Relaxed structures from a DFT study of Bi at the Σ7 (321)[-111] symmetric tilt grain boundary in fcc Al

They can include metastable forms and reference structures, such as a clean host or a free molecule. Learned potentials proposed many of the starting structures, and made any amorphous part.

A periodic cell (Al207Bi), relaxed in r2SCAN with the first 28 atoms held:
208
Lattice="9.2253 -4.3147 0 9.2253 8.6294 0 0 0 28.6391" pbc="T T T"
Al 3.16 0 0.498
Al 10.078 0 0.498
Al 7.772 4.315 0.498
Al 14.691 4.314 0.498
Al 10.19 -2.713 0.655
Al 7.884 1.602 0.655
Al 14.803 1.602 0.655
Al 12.497 5.917 0.655
Al 7.652 -1.274 1.023
Al 5.346 3.041 1.023
Al 12.265 3.041 1.023
Al 9.959 7.356 1.023
Al 5.524 0.343 1.956
Al 12.442 0.342 1.956
Al 10.136 4.657 1.956
Al 17.055 4.657 1.956
Al 3.689 -1.026 26.801
Al 10.607 -1.027 26.801
Al 8.301 3.288 26.801
Al 15.22 3.288 26.801
Al 6.038 -2.318 27.451
Al 3.732 1.997 27.451
Al 10.65 1.996 27.451
Al 8.344 6.311 27.451
Al 5.859 0.366 27.942
Al 12.777 0.365 27.942
Al 10.471 4.68 27.942
Al 17.39 4.68 27.942
Al 5.519 -2.417 2.417
Al 3.212 1.897 2.418
Al 10.131 1.897 2.418
Al 7.825 6.212 2.418
Al 3.202 -0.979 2.98
Al 10.121 -0.977 2.981
Al 7.815 3.338 2.982
Al 14.734 3.336 2.98
Al 0.931 0.577 3.407
Al 7.85 0.578 3.408
Al 5.544 4.892 3.407
Al 12.463 4.891 3.406
Al 7.838 -2.15 3.992
Al 5.531 2.163 3.993
Al 12.45 2.162 3.993
Al 10.143 6.477 3.993
Al 5.532 -0.616 4.564
Al 12.451 -0.616 4.564
Al 10.143 3.698 4.564
Al 17.061 3.698 4.563
Al 3.226 0.913 5.065
Al 10.145 0.912 5.066
Al 7.837 5.226 5.065
Al 14.756 5.227 5.06
Al 10.146 -1.874 5.611
Al 7.84 2.44 5.613
Al 14.758 2.438 5.609
Al 12.452 6.755 5.608
Al 0.931 -0.318 6.128
Al 7.851 -0.319 6.133
Al 5.545 3.996 6.132
Al 12.462 3.996 6.129
Al 7.841 -3.093 6.669
Al 5.537 1.219 6.672
Al 12.453 1.219 6.672
Al 10.146 5.533 6.671
Al 5.544 -1.56 7.204
Al 3.239 2.757 7.208
Al 10.155 2.756 7.208
Al 7.849 7.072 7.203
Al 3.237 -0.022 7.737
Al 10.157 -0.02 7.742
Al 7.849 4.291 7.745
Al 14.767 4.298 7.728
Al 10.159 -2.802 8.272
Al 7.853 1.51 8.28
Al 14.767 1.508 8.273
Al 12.459 5.825 8.268
Al 7.863 -1.26 8.812
Al 5.559 3.052 8.812
Al 12.473 3.053 8.808
Al 10.166 7.369 8.806
Al 5.548 0.269 9.349
Al 12.464 0.278 9.349
Al 10.152 4.591 9.348
Al 17.081 4.594 9.342
Al 5.551 -2.463 9.857
Al 3.252 1.843 9.857
Al 10.167 1.844 9.861
Al 7.853 6.163 9.854
Al 3.259 -0.962 10.407
Al 10.181 -0.968 10.417
Al 7.872 3.347 10.434
Al 14.793 3.377 10.373
Al 0.933 0.568 10.921
Al 7.859 0.558 10.936
Al 5.543 4.867 10.934
Al 12.455 4.884 10.912
Al 7.862 -2.193 11.472
Al 5.576 2.086 11.463
Al 12.484 2.133 11.476
Al 10.163 6.439 11.467
Al 12.483 -0.633 12.116
Al 10.154 3.709 12.146
Al 5.539 -0.609 12.19
Al 17.108 3.739 12.159
Al 3.256 0.946 12.448
Al 10.205 0.943 12.449
Al 7.874 5.291 12.446
Al 14.788 5.286 12.45
Al 14.826 2.402 12.96
Al 10.147 -2.023 13.092
Al 7.891 2.26 13.128
Al 12.425 6.632 13.054
Al 7.942 -0.45 13.61
Al 1.04 -0.417 13.611
Al 5.719 3.777 13.584
Al 12.542 3.993 13.597
Al 3.693 -0.079 14.824
Al 8.225 4.341 14.841
Al 15.209 4.291 14.843
Al 10.405 -0.038 14.861
Al 3.474 2.579 14.856
Al 10.365 2.751 14.887
Al 5.898 -1.629 14.983
Al 8.196 7.049 14.977
Bi 13.079 1.271 15.12
Al 8.442 -3.032 15.315
Al 6.098 1.27 15.285
Al 10.721 5.609 15.322
Al 8.161 -0.368 16.303
Al 1.334 -0.326 16.281
Al 5.981 3.901 16.324
Al 12.862 4.08 16.307
Al 10.568 -1.891 16.784
Al 8.253 2.387 16.756
Al 12.869 6.757 16.8
Al 15.233 2.474 16.852
Al 3.676 0.991 17.297
Al 8.286 5.298 17.322
Al 15.211 5.305 17.334
Al 10.552 0.957 17.353
Al 10.549 3.719 17.73
Al 5.917 -0.586 17.787
Al 12.857 -0.605 17.822
Al 17.495 3.751 17.773
Al 10.571 6.464 18.34
Al 8.269 -2.162 18.361
Al 5.961 2.13 18.37
Al 12.866 2.177 18.377
Al 1.357 0.613 18.914
Al 8.259 0.605 18.921
Al 5.951 4.928 18.911
Al 12.88 4.938 18.934
Al 3.648 -0.91 19.437
Al 10.568 -0.924 19.446
Al 8.266 3.397 19.413
Al 15.192 3.415 19.459
Al 5.966 -2.443 19.978
Al 3.658 1.862 19.973
Al 10.569 1.868 19.98
Al 8.269 6.183 19.964
Al 5.955 0.306 20.509
Al 12.873 0.31 20.508
Al 10.567 4.622 20.483
Al 17.496 4.625 20.501
Al 8.276 -1.231 21.043
Al 5.972 3.085 21.034
Al 12.888 3.086 21.041
Al 10.581 7.395 21.035
Al 10.583 -2.779 21.571
Al 8.271 1.542 21.568
Al 15.193 1.538 21.567
Al 12.882 5.855 21.571
Al 3.665 -0.002 22.114
Al 10.584 0.001 22.114
Al 8.277 4.316 22.102
Al 15.198 4.317 22.117
Al 5.975 -1.538 22.643
Al 3.671 2.777 22.639
Al 10.586 2.782 22.638
Al 8.282 7.091 22.637
Al 8.273 -3.08 23.178
Al 5.964 1.237 23.18
Al 12.883 1.238 23.18
Al 10.575 5.549 23.173
Al 1.373 -0.305 23.725
Al 8.293 -0.302 23.723
Al 5.988 4.012 23.724
Al 12.904 4.013 23.728
Al 10.595 -1.882 24.217
Al 8.288 2.435 24.217
Al 15.206 2.433 24.218
Al 12.898 6.748 24.219
Al 3.658 0.928 24.796
Al 10.578 0.93 24.794
Al 8.271 5.243 24.791
Al 15.19 5.244 24.796
Al 6.007 -0.595 25.286
Al 12.927 -0.597 25.285
Al 10.619 3.718 25.286
Al 17.54 3.718 25.284
Al 8.3 -2.163 25.837
Al 5.992 2.153 25.838
Al 12.91 2.15 25.84
Al 10.603 6.464 25.835
Al 1.394 0.543 26.582
Al 8.313 0.545 26.577
Al 6.006 4.858 26.58
Al 12.925 4.858 26.581

A periodic cell (Al207Bi), relaxed in r2SCAN with the first 28 atoms held:
208
Lattice="9.2253 -4.3147 0 9.2253 8.6294 0 0 0 28.6391" pbc="T T T"
Al 3.16 0 0.498
Al 10.078 0 0.498
Al 7.772 4.315 0.498
Al 14.691 4.314 0.498
Al 10.19 -2.713 0.655
Al 7.884 1.602 0.655
Al 14.803 1.602 0.655
Al 12.497 5.917 0.655
Al 7.652 -1.274 1.023
Al 5.346 3.041 1.023
Al 12.265 3.041 1.023
Al 9.959 7.356 1.023
Al 5.524 0.343 1.956
Al 12.442 0.342 1.956
Al 10.136 4.657 1.956
Al 17.055 4.657 1.956
Al 3.689 -1.026 26.801
Al 10.607 -1.027 26.801
Al 8.301 3.288 26.801
Al 15.22 3.288 26.801
Al 6.038 -2.318 27.451
Al 3.732 1.997 27.451
Al 10.65 1.996 27.451
Al 8.344 6.311 27.451
Al 5.859 0.366 27.942
Al 12.777 0.365 27.942
Al 10.471 4.68 27.942
Al 17.39 4.68 27.942
Al 5.519 -2.416 2.416
Al 3.212 1.897 2.417
Al 10.132 1.898 2.416
Al 7.825 6.212 2.415
Al 3.203 -0.977 2.979
Al 10.122 -0.979 2.978
Al 7.815 3.337 2.979
Al 14.734 3.336 2.978
Al 0.932 0.579 3.405
Al 7.851 0.578 3.4
Al 5.543 4.891 3.408
Al 12.463 4.894 3.404
Al 7.836 -2.151 3.988
Al 5.529 2.163 3.991
Al 12.449 2.164 3.988
Al 10.144 6.479 3.987
Al 5.533 -0.614 4.561
Al 12.451 -0.618 4.563
Al 10.142 3.698 4.558
Al 17.062 3.698 4.559
Al 3.227 0.914 5.064
Al 10.144 0.912 5.059
Al 7.836 5.226 5.06
Al 14.757 5.227 5.061
Al 10.146 -1.872 5.61
Al 7.837 2.44 5.606
Al 14.756 2.437 5.606
Al 12.452 6.757 5.605
Al 0.932 -0.315 6.125
Al 7.85 -0.313 6.124
Al 5.543 3.995 6.133
Al 12.464 3.995 6.125
Al 7.84 -3.094 6.661
Al 5.531 1.224 6.672
Al 12.451 1.218 6.669
Al 10.146 5.531 6.657
Al 5.54 -1.554 7.196
Al 3.234 2.758 7.213
Al 10.154 2.75 7.198
Al 7.848 7.071 7.193
Al 3.237 -0.014 7.745
Al 10.155 -0.019 7.747
Al 7.847 4.295 7.729
Al 14.77 4.288 7.73
Al 10.153 -2.799 8.266
Al 7.848 1.518 8.265
Al 14.767 1.505 8.272
Al 12.461 5.824 8.261
Al 7.855 -1.247 8.779
Al 5.548 3.053 8.822
Al 12.479 3.055 8.799
Al 10.172 7.365 8.778
Al 10.163 4.575 9.328
Al 17.079 4.588 9.336
Al 5.539 0.282 9.355
Al 12.462 0.283 9.352
Al 5.538 -2.477 9.828
Al 7.861 6.159 9.845
Al 3.229 1.862 9.883
Al 10.165 1.856 9.854
Al 3.263 -0.971 10.415
Al 10.176 -0.94 10.418
Al 14.805 3.341 10.41
Al 7.87 3.37 10.405
Al 0.937 0.53 10.883
Al 7.845 0.586 10.919
Al 5.526 4.876 10.939
Al 12.483 4.866 10.923
Al 7.812 -2.161 11.39
Al 10.207 6.395 11.401
Al 5.554 2.128 11.493
Al 12.488 2.132 11.463
Al 5.526 -0.622 12.13
Al 12.448 -0.58 12.218
Al 10.18 3.729 12.182
Al 17.12 3.705 12.155
Al 3.26 0.946 12.448
Al 14.841 5.244 12.435
Al 7.888 5.301 12.447
Al 10.159 1.017 12.46
Al 14.781 2.321 13.092
Al 7.838 2.426 13.052
Al 12.565 6.551 13.117
Bi 9.794 -2.336 13.515
Al 7.794 -0.163 13.611
Al 12.589 3.859 13.623
Al 5.664 3.952 13.611
Al 10.327 7.793 13.659
Al 3.649 0 14.836
Al 10.721 0.072 14.834
Al 8.288 4.334 14.851
Al 15.151 4.32 14.861
Al 5.877 -1.575 14.961
Al 3.674 2.742 15.025
Al 10.5 2.758 14.992
Al 8.128 7.046 15.004
Al 13.106 1.341 15.332
Al 6.103 1.289 15.42
Al 10.722 5.575 15.443
Al 8.199 -3.116 15.821
Al 1.302 -0.32 16.307
Al 8.271 -0.322 16.266
Al 5.947 4 16.294
Al 12.851 3.994 16.308
Al 10.577 -1.864 16.789
Al 8.267 2.432 16.773
Al 15.184 2.436 16.816
Al 12.882 6.744 16.778
Al 3.663 0.98 17.33
Al 10.588 0.991 17.332
Al 8.287 5.299 17.337
Al 15.15 5.279 17.389
Al 5.949 -0.58 17.763
Al 12.864 -0.57 17.773
Al 10.551 3.733 17.791
Al 17.473 3.693 17.878
Al 5.961 2.157 18.346
Al 8.261 -2.137 18.409
Al 12.876 2.157 18.356
Al 10.579 6.474 18.352
Al 1.352 0.619 18.933
Al 8.269 0.616 18.91
Al 5.962 4.925 18.927
Al 12.862 4.928 18.939
Al 3.662 -0.913 19.431
Al 10.581 -0.91 19.436
Al 8.267 3.397 19.43
Al 15.177 3.393 19.461
Al 5.964 -2.444 19.994
Al 3.665 1.872 19.971
Al 10.578 1.868 19.977
Al 8.275 6.166 19.997
Al 5.963 0.312 20.492
Al 12.881 0.309 20.499
Al 10.569 4.623 20.507
Al 17.493 4.627 20.525
Al 5.976 3.08 21.041
Al 12.887 3.08 21.048
Al 10.589 7.398 21.043
Al 8.281 -1.222 21.058
Al 10.586 -2.772 21.575
Al 8.277 1.542 21.569
Al 15.193 1.535 21.579
Al 12.885 5.856 21.577
Al 3.671 0.002 22.11
Al 10.589 0.002 22.114
Al 8.28 4.31 22.12
Al 15.198 4.315 22.118
Al 5.977 -1.532 22.648
Al 3.673 2.778 22.642
Al 10.589 2.778 22.645
Al 8.285 7.091 22.651
Al 8.273 -3.077 23.19
Al 5.968 1.237 23.18
Al 12.885 1.234 23.183
Al 10.577 5.549 23.186
Al 1.377 -0.303 23.727
Al 8.295 -0.301 23.731
Al 5.987 4.011 23.729
Al 12.906 4.014 23.73
Al 10.595 -1.882 24.221
Al 8.288 2.431 24.22
Al 15.207 2.432 24.223
Al 12.901 6.75 24.222
Al 3.66 0.929 24.794
Al 10.579 0.928 24.795
Al 8.273 5.243 24.797
Al 15.19 5.244 24.798
Al 6.009 -0.595 25.289
Al 12.927 -0.596 25.286
Al 10.621 3.719 25.288
Al 17.541 3.719 25.289
Al 8.298 -2.163 25.842
Al 5.991 2.151 25.84
Al 12.91 2.152 25.841
Al 10.603 6.466 25.841
Al 1.394 0.544 26.584
Al 8.313 0.544 26.584
Al 6.006 4.858 26.582
Al 12.925 4.857 26.589

A periodic cell (Al207Bi), relaxed in r2SCAN with the first 28 atoms held:
208
Lattice="9.2253 -4.3147 0 9.2253 8.6294 0 0 0 28.6391" pbc="T T T"
Al 3.16 0 0.498
Al 10.078 0 0.498
Al 7.772 4.315 0.498
Al 14.691 4.314 0.498
Al 10.19 -2.713 0.655
Al 7.884 1.602 0.655
Al 14.803 1.602 0.655
Al 12.497 5.917 0.655
Al 7.652 -1.274 1.023
Al 5.346 3.041 1.023
Al 12.265 3.041 1.023
Al 9.959 7.356 1.023
Al 5.524 0.343 1.956
Al 12.442 0.342 1.956
Al 10.136 4.657 1.956
Al 17.055 4.657 1.956
Al 3.689 -1.026 26.801
Al 10.607 -1.027 26.801
Al 8.301 3.288 26.801
Al 15.22 3.288 26.801
Al 6.038 -2.318 27.451
Al 3.732 1.997 27.451
Al 10.65 1.996 27.451
Al 8.344 6.311 27.451
Al 5.859 0.366 27.942
Al 12.777 0.365 27.942
Al 10.471 4.68 27.942
Al 17.39 4.68 27.942
Al 5.527 -2.418 2.414
Al 3.223 1.897 2.413
Al 10.141 1.899 2.413
Al 7.835 6.214 2.414
Al 3.216 -0.98 2.976
Al 10.136 -0.979 2.977
Al 7.83 3.336 2.978
Al 14.747 3.336 2.976
Al 0.946 0.576 3.397
Al 7.866 0.576 3.396
Al 5.558 4.891 3.397
Al 12.475 4.89 3.396
Al 7.856 -2.151 3.985
Al 5.55 2.163 3.986
Al 12.468 2.163 3.985
Al 10.162 6.478 3.984
Al 5.555 -0.617 4.555
Al 12.474 -0.618 4.557
Al 10.169 3.695 4.556
Al 17.086 3.696 4.554
Al 3.254 0.912 5.054
Al 10.172 0.911 5.052
Al 7.863 5.226 5.053
Al 14.783 5.227 5.053
Al 10.176 -1.875 5.594
Al 7.871 2.438 5.601
Al 14.787 2.438 5.599
Al 12.483 6.754 5.598
Al 0.965 -0.319 6.118
Al 7.884 -0.317 6.114
Al 5.575 3.995 6.118
Al 12.497 3.996 6.119
Al 7.877 -3.093 6.649
Al 5.572 1.221 6.658
Al 12.49 1.217 6.656
Al 10.183 5.532 6.651
Al 5.583 -1.556 7.19
Al 3.28 2.756 7.195
Al 10.197 2.755 7.192
Al 7.888 7.069 7.189
Al 3.284 -0.021 7.724
Al 10.201 -0.021 7.713
Al 7.893 4.287 7.723
Al 14.813 4.291 7.725
Al 10.208 -2.798 8.251
Al 7.896 1.514 8.259
Al 14.814 1.507 8.258
Al 12.512 5.828 8.255
Al 7.913 -1.252 8.775
Al 5.603 3.048 8.801
Al 12.521 3.047 8.791
Al 10.221 7.371 8.782
Al 5.6 0.281 9.337
Al 12.524 0.272 9.333
Al 10.213 4.589 9.321
Al 17.131 4.594 9.315
Al 5.616 -2.471 9.834
Al 10.216 1.823 9.832
Al 7.922 6.133 9.836
Al 3.304 1.845 9.858
Al 3.323 -0.953 10.399
Al 10.239 -0.943 10.378
Al 14.844 3.346 10.383
Al 7.922 3.351 10.396
Al 1.008 0.573 10.883
Al 7.916 0.573 10.918
Al 5.614 4.884 10.918
Al 12.537 4.881 10.89
Al 7.933 -2.172 11.416
Al 10.262 6.43 11.436
Al 5.623 2.124 11.473
Al 12.543 2.107 11.451
Al 10.228 3.643 12.013
Al 17.153 3.647 11.977
Al 5.637 -0.602 12.1
Al 12.554 -0.594 12.127
Al 14.873 5.236 12.417
Al 3.342 0.955 12.48
Al 10.249 0.955 12.472
Al 7.958 5.249 12.461
Al 10.271 -1.899 12.979
Al 12.633 6.671 13.049
Al 7.907 2.337 13.071
Al 14.836 2.325 13.066
Al 1.053 -0.382 13.506
Al 12.606 3.875 13.55
Al 7.979 -0.347 13.6
Al 5.696 3.917 13.594
Al 7.978 -3.11 14.03
Al 10.415 5.455 14.097
Al 7.947 7.032 14.776
Al 3.537 -0.035 14.928
Al 10.614 0.006 14.907
Al 3.627 2.717 14.914
Al 10.43 2.736 14.931
Al 8.137 4.272 14.909
Al 14.962 4.326 14.907
Al 5.832 -1.534 14.96
Al 6.117 1.304 15.222
Al 13.053 1.324 15.197
Al 10.343 7.303 16.049
Bi 10.056 -2.695 16.147
Al 8.188 -0.275 16.291
Al 5.845 3.98 16.308
Al 12.664 3.979 16.271
Al 8.189 2.43 16.814
Al 15.115 2.436 16.796
Al 12.846 6.714 16.836
Al 8.243 5.339 17.337
Al 3.663 1.001 17.362
Al 10.52 1.004 17.351
Al 15.157 5.282 17.366
Al 12.753 -0.576 17.725
Al 5.905 -0.584 17.76
Al 10.469 3.723 17.806
Al 17.457 3.73 17.788
Al 8.192 -2.147 18.426
Al 5.916 2.152 18.369
Al 12.83 2.155 18.354
Al 10.554 6.449 18.508
Al 8.225 0.61 18.934
Al 5.894 4.915 18.912
Al 12.84 4.904 18.93
Al 1.319 0.598 18.963
Al 10.533 -0.916 19.425
Al 3.631 -0.909 19.46
Al 8.211 3.408 19.453
Al 15.149 3.387 19.451
Al 5.918 -2.448 20.003
Al 3.612 1.884 19.973
Al 10.536 1.875 19.993
Al 8.219 6.178 19.998
Al 5.926 0.31 20.506
Al 12.838 0.312 20.498
Al 10.535 4.605 20.542
Al 17.457 4.618 20.519
Al 5.932 3.081 21.044
Al 8.242 -1.226 21.069
Al 12.859 3.08 21.054
Al 10.556 7.404 21.097
Al 10.552 -2.773 21.582
Al 8.243 1.544 21.58
Al 15.156 1.531 21.577
Al 12.857 5.851 21.585
Al 3.642 0.009 22.123
Al 10.556 -0.005 22.106
Al 8.245 4.315 22.127
Al 15.17 4.312 22.122
Al 3.646 2.78 22.642
Al 5.95 -1.533 22.655
Al 10.562 2.766 22.656
Al 8.256 7.089 22.657
Al 8.249 -3.078 23.194
Al 5.944 1.241 23.185
Al 12.859 1.232 23.183
Al 10.556 5.545 23.199
Al 1.36 -0.298 23.744
Al 8.276 -0.301 23.733
Al 5.966 4.013 23.732
Al 12.887 4.009 23.735
Al 10.58 -1.875 24.223
Al 8.27 2.432 24.225
Al 15.188 2.428 24.225
Al 12.887 6.747 24.227
Al 3.649 0.93 24.8
Al 10.565 0.93 24.802
Al 8.257 5.242 24.802
Al 15.177 5.243 24.803
Al 5.999 -0.595 25.29
Al 12.915 -0.597 25.286
Al 10.611 3.72 25.295
Al 17.528 3.718 25.291
Al 8.291 -2.162 25.845
Al 5.985 2.15 25.844
Al 12.903 2.151 25.843
Al 10.597 6.467 25.846
Al 1.392 0.543 26.591
Al 8.309 0.542 26.593
Al 5.999 4.857 26.582
Al 12.923 4.857 26.587

A periodic cell (Al207Bi), relaxed in r2SCAN with the first 28 atoms held:
208
Lattice="9.2253 -4.3147 0 9.2253 8.6294 0 0 0 28.6391" pbc="T T T"
Al 3.16 0 0.498
Al 10.078 0 0.498
Al 7.772 4.315 0.498
Al 14.691 4.314 0.498
Al 10.19 -2.713 0.655
Al 7.884 1.602 0.655
Al 14.803 1.602 0.655
Al 12.497 5.917 0.655
Al 7.652 -1.274 1.023
Al 5.346 3.041 1.023
Al 12.265 3.041 1.023
Al 9.959 7.356 1.023
Al 5.524 0.343 1.956
Al 12.442 0.342 1.956
Al 10.136 4.657 1.956
Al 17.055 4.657 1.956
Al 3.689 -1.026 26.801
Al 10.607 -1.027 26.801
Al 8.301 3.288 26.801
Al 15.22 3.288 26.801
Al 6.038 -2.318 27.451
Al 3.732 1.997 27.451
Al 10.65 1.996 27.451
Al 8.344 6.311 27.451
Al 5.859 0.366 27.942
Al 12.777 0.365 27.942
Al 10.471 4.68 27.942
Al 17.39 4.68 27.942
Al 5.513 -2.416 2.415
Al 3.206 1.898 2.415
Al 10.126 1.9 2.413
Al 7.819 6.214 2.415
Al 3.195 -0.976 2.978
Al 10.113 -0.978 2.976
Al 7.806 3.339 2.978
Al 14.726 3.338 2.981
Al 0.924 0.579 3.407
Al 7.843 0.581 3.404
Al 5.535 4.896 3.409
Al 12.456 4.895 3.408
Al 7.826 -2.15 3.989
Al 5.518 2.167 3.99
Al 12.439 2.165 3.992
Al 10.132 6.481 3.987
Al 5.517 -0.614 4.559
Al 12.435 -0.615 4.561
Al 10.131 3.703 4.557
Al 17.049 3.701 4.563
Al 3.209 0.914 5.064
Al 10.129 0.915 5.056
Al 7.82 5.232 5.059
Al 14.743 5.228 5.065
Al 10.128 -1.874 5.604
Al 7.82 2.444 5.603
Al 14.74 2.445 5.614
Al 12.436 6.759 5.606
Al 0.912 -0.315 6.126
Al 7.83 -0.316 6.122
Al 5.521 4.003 6.131
Al 12.447 4.001 6.131
Al 7.819 -3.094 6.671
Al 5.509 1.225 6.667
Al 12.432 1.224 6.675
Al 10.127 5.545 6.654
Al 5.521 -1.553 7.199
Al 3.21 2.762 7.205
Al 10.134 2.762 7.189
Al 7.826 7.079 7.208
Al 3.211 -0.015 7.74
Al 10.131 -0.023 7.724
Al 7.818 4.304 7.725
Al 14.745 4.297 7.753
Al 10.126 -2.808 8.265
Al 7.815 1.515 8.255
Al 14.74 1.521 8.283
Al 12.442 5.837 8.266
Al 7.83 -1.257 8.799
Al 5.512 3.066 8.804
Al 12.452 3.06 8.818
Al 10.142 7.374 8.809
Al 5.506 0.282 9.347
Al 10.131 4.611 9.297
Al 12.431 0.283 9.366
Al 17.045 4.593 9.36
Al 10.127 1.838 9.81
Al 5.525 -2.451 9.853
Al 3.204 1.85 9.86
Al 7.824 6.172 9.855
Al 10.147 -0.976 10.388
Al 3.237 -0.946 10.423
Al 7.814 3.363 10.372
Al 14.769 3.366 10.457
Al 0.888 0.555 10.92
Al 7.79 0.572 10.896
Al 5.498 4.891 10.943
Al 12.445 4.902 10.909
Al 7.838 -2.165 11.464
Al 5.494 2.14 11.457
Al 12.45 2.138 11.504
Al 10.138 6.446 11.476
Al 10.127 3.706 11.93
Al 5.524 -0.551 12.23
Al 12.405 -0.594 12.22
Al 17.048 3.727 12.232
Al 10.115 0.901 12.367
Al 7.854 5.271 12.429
Al 14.803 5.35 12.448
Al 3.216 0.979 12.469
Al 7.757 2.344 13.014
Al 10.072 -2.053 13.065
Al 12.419 6.647 13.065
Al 14.73 2.259 13.154
Al 1.054 -0.407 13.621
Al 7.973 -0.368 13.609
Al 5.592 3.887 13.621
Al 12.702 4.013 13.579
Al 10.668 -0.131 14.803
Al 3.747 -0.045 14.832
Bi 10.393 2.78 14.81
Al 15.302 4.314 14.807
Al 8.02 4.4 14.869
Al 5.963 -1.599 14.999
Al 3.63 2.639 15.011
Al 8.27 7.06 15.008
Al 8.494 -3.004 15.334
Al 6.202 1.279 15.276
Al 13.102 1.198 15.419
Al 10.796 5.751 15.376
Al 1.377 -0.287 16.307
Al 8.303 -0.313 16.286
Al 5.891 3.898 16.346
Al 12.969 4.028 16.291
Al 15.25 2.386 16.739
Al 10.611 -1.905 16.811
Al 12.941 6.755 16.805
Al 8.213 2.43 16.881
Al 3.72 0.96 17.335
Al 8.342 5.27 17.348
Al 15.254 5.286 17.316
Al 10.602 0.922 17.366
Al 5.997 -0.58 17.767
Al 12.869 -0.611 17.82
Al 10.612 3.725 17.847
Al 17.512 3.724 17.767
Al 8.303 -2.165 18.342
Al 12.912 2.144 18.317
Al 10.616 6.468 18.346
Al 5.966 2.133 18.418
Al 1.382 0.602 18.932
Al 5.993 4.921 18.925
Al 12.924 4.925 18.927
Al 8.289 0.592 18.951
Al 3.693 -0.924 19.443
Al 15.218 3.384 19.411
Al 10.595 -0.933 19.456
Al 8.295 3.393 19.475
Al 6 -2.456 19.966
Al 3.675 1.851 19.995
Al 10.606 1.853 19.992
Al 8.306 6.177 19.975
Al 5.982 0.29 20.518
Al 12.903 0.307 20.501
Al 10.604 4.622 20.511
Al 17.516 4.615 20.494
Al 12.919 3.074 21.028
Al 10.611 7.389 21.04
Al 8.301 -1.246 21.05
Al 5.991 3.079 21.058
Al 10.6 -2.789 21.581
Al 8.296 1.529 21.587
Al 15.217 1.536 21.567
Al 12.915 5.845 21.574
Al 3.686 -0.011 22.122
Al 10.607 -0.009 22.119
Al 8.3 4.314 22.122
Al 15.221 4.306 22.102
Al 5.995 -1.549 22.646
Al 3.687 2.773 22.648
Al 10.61 2.775 22.646
Al 8.302 7.089 22.641
Al 8.286 -3.087 23.184
Al 5.98 1.229 23.186
Al 12.902 1.233 23.18
Al 10.596 5.547 23.184
Al 1.388 -0.31 23.73
Al 8.308 -0.31 23.731
Al 6.002 4.009 23.732
Al 12.923 4.005 23.723
Al 10.605 -1.889 24.225
Al 8.302 2.429 24.224
Al 15.22 2.432 24.218
Al 12.913 6.74 24.223
Al 3.67 0.924 24.797
Al 10.591 0.925 24.796
Al 8.282 5.241 24.798
Al 15.201 5.238 24.794
Al 6.018 -0.599 25.289
Al 12.936 -0.598 25.289
Al 10.631 3.715 25.288
Al 17.549 3.716 25.288
Al 8.303 -2.166 25.842
Al 5.996 2.149 25.842
Al 12.916 2.149 25.839
Al 10.609 6.463 25.841
Al 1.398 0.543 26.585
Al 8.316 0.542 26.586
Al 6.01 4.858 26.582
Al 12.928 4.856 26.585
